Relaxed structures from a DFT study of these cases:
- a single Cu adatom on Si(111), with one CH3 on each top Si atom
- a 2-atom Cu cluster on Si(111), with one CH3 on each top Si atom
- a 3-atom Cu cluster on Si(111), with one CH3 on each top Si atom
- a 4-atom Cu cluster on Si(111), with one CH3 on each top Si atom
- a 5-atom Cu cluster on Si(111), with one CH3 on each top Si atom
- a 6-atom Cu cluster on Si(111), with one CH3 on each top Si atom

They can include metastable forms and reference structures, such as a clean host or a free molecule. Learned potentials proposed many of the starting structures, and made any amorphous part.

A slab (C9Cu6H36Si54), relaxed in rev-vdW-DF2 with the first 27 atoms held:
105
Lattice="11.531 0 0 -5.7655 9.9861 0 0 0 29.4" pbc="T T F"
H 1.919 1.111 2
H 5.762 1.111 2
H 9.606 1.111 2
H -0.003 4.44 2
H 3.841 4.44 2
H 7.684 4.44 2
H -1.925 7.769 2
H 1.919 7.769 2
H 5.762 7.769 2
Si 1.919 1.111 3.496
Si 5.762 1.111 3.496
Si 9.606 1.111 3.496
Si -0.003 4.44 3.496
Si 3.841 4.44 3.496
Si 7.684 4.44 3.496
Si -1.925 7.769 3.496
Si 1.919 7.769 3.496
Si 5.762 7.769 3.496
Si 3.841 0.002 4.28
Si 7.684 0.002 4.28
Si 11.528 0.002 4.28
Si 1.919 3.33 4.28
Si 5.762 3.33 4.28
Si 9.606 3.33 4.28
Si -0.003 6.659 4.28
Si 3.841 6.659 4.28
Si 7.684 6.659 4.28
Si 3.841 0.001 6.637
Si 7.684 0.001 6.637
Si 11.527 0.002 6.637
Si -1.925 3.333 6.635
Si 1.919 3.331 6.637
Si 5.764 3.329 6.635
Si -0.003 6.659 6.637
Si 3.84 6.659 6.637
Si 7.683 6.658 6.635
Si -0.006 2.223 7.426
Si 3.843 2.221 7.427
Si 7.686 2.221 7.428
Si 1.919 5.549 7.432
Si 5.762 5.547 7.429
Si -1.926 5.551 7.431
Si -3.848 8.876 7.426
Si -0.003 8.877 7.432
Si 3.84 8.879 7.431
Si -0.006 2.222 9.782
Si 3.842 2.221 9.783
Si 7.691 2.221 9.786
Si 1.921 5.549 9.791
Si 5.76 5.545 9.786
Si -1.925 5.553 9.789
Si -3.847 8.876 9.781
Si -0.003 8.875 9.79
Si 3.839 8.879 9.79
Si 1.916 1.111 10.562
Si 5.766 1.112 10.571
Si 9.609 1.111 10.591
Si -0.004 4.441 10.579
Si 3.84 4.436 10.591
Si 7.685 4.44 10.584
Si -1.927 7.772 10.59
Si 1.92 7.767 10.589
Si 5.762 7.765 10.574
C 1.904 1.116 12.467
C 5.778 1.116 12.492
C 9.613 1.113 12.507
C 3.838 4.43 12.507
C 7.685 4.44 12.499
C -0.016 4.452 12.499
C -1.935 7.78 12.506
C 1.921 7.768 12.505
C 5.762 7.75 12.493
H 2.536 0.315 12.88
H 6.398 0.294 12.881
H 10.249 0.308 12.904
H 0.888 0.97 12.862
H 4.755 0.991 12.885
H 8.598 0.969 12.904
H 2.279 2.069 12.868
H 6.177 2.065 12.88
H 9.999 2.065 12.901
H 0.599 3.633 12.907
H 4.468 3.621 12.903
H 8.317 3.631 12.894
H -1.04 4.331 12.882
H 2.822 4.28 12.901
H 6.669 4.298 12.894
H 0.383 5.402 12.884
H 4.218 5.382 12.907
H 8.07 5.392 12.892
H 2.535 6.946 12.9
H 6.379 6.925 12.877
H -1.293 6.982 12.908
H -2.95 7.627 12.899
H 0.901 7.647 12.899
H 4.74 7.624 12.881
H -1.569 8.738 12.902
H 2.326 8.711 12.9
H 6.166 8.692 12.897
Cu 4.607 0.978 15.464
Cu 0.645 3.383 15.573
Cu 6.312 8.734 15.646
Cu 0.551 1.07 15.838
Cu 2.661 2.225 15.776
Cu -3.158 9.811 15.809

A slab (C9Cu6H36Si54), relaxed in PBEsol with the first 27 atoms held:
105
Lattice="11.531 0 0 -5.7655 9.9861 0 0 0 29.4" pbc="T T F"
H 1.919 1.111 2
H 5.762 1.111 2
H 9.606 1.111 2
H -0.003 4.44 2
H 3.841 4.44 2
H 7.684 4.44 2
H -1.925 7.769 2
H 1.919 7.769 2
H 5.762 7.769 2
Si 1.919 1.111 3.496
Si 5.762 1.111 3.496
Si 9.606 1.111 3.496
Si -0.003 4.44 3.496
Si 3.841 4.44 3.496
Si 7.684 4.44 3.496
Si -1.925 7.769 3.496
Si 1.919 7.769 3.496
Si 5.762 7.769 3.496
Si 3.841 0.002 4.28
Si 7.684 0.002 4.28
Si 11.528 0.002 4.28
Si 1.919 3.33 4.28
Si 5.762 3.33 4.28
Si 9.606 3.33 4.28
Si -0.003 6.659 4.28
Si 3.841 6.659 4.28
Si 7.684 6.659 4.28
Si 3.838 0.006 6.623
Si 7.685 0.003 6.628
Si -1.924 3.331 6.626
Si 1.922 3.324 6.62
Si 5.762 3.332 6.625
Si -0.006 6.66 6.625
Si 3.841 6.659 6.627
Si 7.684 6.659 6.626
Si 5.761 9.984 6.627
Si -0.001 2.219 7.4
Si 3.843 2.222 7.411
Si 7.684 2.223 7.406
Si -1.926 5.55 7.408
Si 1.917 5.542 7.392
Si 5.762 5.55 7.41
Si -3.845 8.878 7.405
Si -0.007 8.882 7.399
Si 3.839 8.878 7.418
Si 0.013 2.225 9.746
Si 1.921 5.525 9.734
Si -0.017 8.887 9.745
Si 3.847 2.223 9.759
Si 7.679 2.229 9.754
Si 5.762 5.549 9.757
Si -1.925 5.55 9.756
Si -3.843 8.879 9.751
Si 3.851 8.877 9.774
Si 1.927 1.109 10.548
Si 9.613 1.127 10.516
Si -0.005 4.439 10.547
Si 1.904 7.751 10.479
Si 5.766 1.113 10.556
Si 3.844 4.441 10.555
Si 7.685 4.445 10.551
Si -1.926 7.767 10.55
Si 5.776 7.765 10.552
C 9.636 1.178 12.441
C 1.785 7.659 12.39
C 1.939 1.107 12.451
C 5.754 1.148 12.457
C -0.014 4.405 12.451
C 3.816 4.457 12.457
C 7.68 4.455 12.455
C -1.923 7.766 12.455
C 5.818 7.77 12.454
H 2.471 6.864 12.75
H 0.739 7.436 12.652
H 2.081 8.698 12.744
H 2.598 0.312 12.836
H 10.277 0.337 12.803
H 4.74 0.962 12.846
H 8.582 1.072 12.8
H 2.306 2.068 12.844
H 6.075 2.136 12.825
H 10.048 2.134 12.801
H 0.599 3.573 12.832
H -1.04 4.273 12.83
H 2.796 4.281 12.837
H 6.66 4.329 12.849
H 8.074 5.408 12.842
H 6.449 6.953 12.836
H -2.948 7.677 12.848
H 6.228 8.72 12.834
H 6.422 0.397 12.914
H 0.932 0.935 12.863
H 8.302 3.644 12.864
H 4.464 3.667 12.867
H 0.382 5.335 12.887
H 4.163 5.418 12.87
H -1.34 6.919 12.853
H 4.813 7.646 12.903
H -1.486 8.693 12.858
Cu 2.192 8.104 14.442
Cu 9.197 0.233 14.483
Cu 4.401 8.185 15.378
Cu 2.778 6.801 16.32
Cu 0.665 7.894 16.257
Cu 2.515 9.288 16.384

A slab (C9Cu6H36Si54), relaxed in rev-vdW-DF2 with the first 27 atoms held:
105
Lattice="11.531 0 0 -5.7655 9.9861 0 0 0 29.4" pbc="T T F"
H 1.919 1.111 2
H 5.762 1.111 2
H 9.606 1.111 2
H -0.003 4.44 2
H 3.841 4.44 2
H 7.684 4.44 2
H -1.925 7.769 2
H 1.919 7.769 2
H 5.762 7.769 2
Si 1.919 1.111 3.496
Si 5.762 1.111 3.496
Si 9.606 1.111 3.496
Si -0.003 4.44 3.496
Si 3.841 4.44 3.496
Si 7.684 4.44 3.496
Si -1.925 7.769 3.496
Si 1.919 7.769 3.496
Si 5.762 7.769 3.496
Si 3.841 0.002 4.28
Si 7.684 0.002 4.28
Si 11.528 0.002 4.28
Si 1.919 3.33 4.28
Si 5.762 3.33 4.28
Si 9.606 3.33 4.28
Si -0.003 6.659 4.28
Si 3.841 6.659 4.28
Si 7.684 6.659 4.28
Si -0.001 0.001 6.637
Si 3.838 0.005 6.635
Si 7.684 0.004 6.638
Si -1.924 3.332 6.637
Si 1.921 3.326 6.633
Si 5.762 3.332 6.637
Si -0.005 6.659 6.637
Si 3.842 6.658 6.637
Si 7.685 6.659 6.638
Si -0.001 2.221 7.426
Si 3.842 2.222 7.435
Si 7.684 2.224 7.429
Si -1.925 5.55 7.433
Si 1.918 5.544 7.418
Si 5.763 5.55 7.432
Si -3.845 8.878 7.431
Si -0.007 8.882 7.422
Si 3.841 8.879 7.428
Si 0.009 2.224 9.782
Si 3.843 2.222 9.795
Si 7.68 2.227 9.787
Si -1.925 5.55 9.791
Si 1.92 5.529 9.771
Si 5.763 5.548 9.79
Si -3.843 8.879 9.789
Si -0.017 8.887 9.777
Si 3.854 8.882 9.788
Si 1.913 7.761 10.511
Si 1.923 1.11 10.591
Si 5.766 1.114 10.593
Si 9.611 1.123 10.561
Si -0.005 4.44 10.589
Si 3.844 4.442 10.594
Si 7.684 4.443 10.593
Si -1.925 7.767 10.592
Si 5.771 7.766 10.586
C 1.838 7.69 12.441
C 1.924 1.105 12.505
C 5.758 1.126 12.505
C 9.621 1.138 12.487
C -0.01 4.414 12.505
C 7.678 4.446 12.508
C 3.822 4.457 12.507
C -1.92 7.766 12.508
C 5.771 7.77 12.499
H 0.798 7.477 12.728
H 2.517 6.893 12.79
H 2.157 8.707 12.792
H 2.563 0.3 12.896
H 6.405 0.346 12.934
H 10.239 0.306 12.867
H 0.911 0.953 12.906
H 4.744 0.963 12.899
H 8.589 1.025 12.864
H 2.304 2.057 12.902
H 6.113 2.093 12.891
H 10.029 2.085 12.869
H 0.595 3.581 12.89
H 8.289 3.626 12.911
H 4.453 3.654 12.915
H -1.032 4.296 12.891
H 2.805 4.311 12.897
H 6.659 4.329 12.902
H 0.398 5.343 12.929
H 4.2 5.41 12.909
H 8.082 5.39 12.9
H -1.344 6.918 12.907
H 6.395 6.958 12.898
H 4.759 7.639 12.912
H -2.942 7.687 12.904
H -1.477 8.69 12.909
H 6.164 8.719 12.893
Cu 2.128 8.143 14.618
Cu 9.122 0.27 14.988
Cu 4.26 8.119 15.778
Cu 0.386 7.75 16.256
Cu 2.549 6.63 16.423
Cu 2.202 9.175 16.694
